Relaxed structures from a DFT study of a free-standing 0.67 nm thick (110) film of Rh (Fm-3m); 5 atomic layers, with 9.8 N atoms/nm² adsorbed in an ordered layer on the top face

They can include metastable forms, forms that only their symmetry keeps from distorting, and reference structures, such as a clean host or a free molecule. Many lattices were held, and may come from another functional.

A film (1 N and 5 Rh atoms), relaxed in PBEsol:
6
Lattice="2.6902 0 0 0 3.8045 0 0 0 20.4" pbc="T T F"
Rh 0.004 0.161 7.577
Rh 1.351 2.063 8.779
Rh 0.004 0.161 10.147
Rh 1.351 2.064 11.537
Rh 0.005 0.162 12.879
N 0.006 0.164 14.518

A film (1 N and 5 Rh atoms), relaxed in PBEsol:
6
Lattice="2.6902 0 0 0 3.8045 0 0 0 20.4" pbc="T T F"
Rh 0.08 0.003 7.676
Rh 1.425 1.905 8.838
Rh 0.08 0.003 10.194
Rh 1.425 1.905 11.555
N 0.08 1.905 13.016
Rh 0.08 0.003 13.071

A film (1 N and 5 Rh atoms), relaxed in r2SCAN:
6
Lattice="2.6902 0 0 0 3.8045 0 0 0 20.4" pbc="T T F"
Rh 0.08 0.003 7.638
Rh 1.425 1.905 8.807
Rh 0.08 0.003 10.168
Rh 1.425 1.905 11.564
N 0.08 1.905 13.033
Rh 0.08 0.003 13.139

A film (1 N and 5 Rh atoms, net moment 1.2 μB), relaxed in r2SCAN:
6
Lattice="2.6902 0 0 0 3.8045 0 0 0 20.4" pbc="T T F"
Rh 0.08 0.003 7.62
Rh 1.425 1.905 8.797
Rh 0.08 0.003 10.17
Rh 1.425 1.905 11.572
N 0.08 1.905 13.038
Rh 0.08 0.003 13.153

A film (1 N and 5 Rh atoms), relaxed in PBEsol:
6
Lattice="2.6902 0 0 0 3.8045 0 0 0 20.4" pbc="T T F"
Rh 0.008 0.067 7.644
Rh 1.353 1.96 8.828
Rh 0.008 0.017 10.16
Rh 1.353 2.005 11.552
Rh 0.008 0.174 12.932
N 1.353 1.502 13.38

A film (1 N and 5 Rh atoms), relaxed in r2SCAN:
6
Lattice="2.6902 0 0 0 3.8045 0 0 0 20.4" pbc="T T F"
Rh 0.008 0.066 7.602
Rh 1.353 1.958 8.802
Rh 0.008 0.014 10.14
Rh 1.353 1.996 11.559
Rh 0.008 0.17 12.999
N 1.353 1.523 13.394

A film (1 N and 5 Rh atoms, net moment 1.6 μB), relaxed in r2SCAN:
6
Lattice="2.6902 0 0 0 3.8045 0 0 0 20.4" pbc="T T F"
Rh 0.008 0.063 7.583
Rh 1.353 1.958 8.776
Rh 0.008 3.804 10.158
Rh 1.353 1.996 11.561
Rh 0.008 0.178 13.02
N 1.353 1.533 13.397
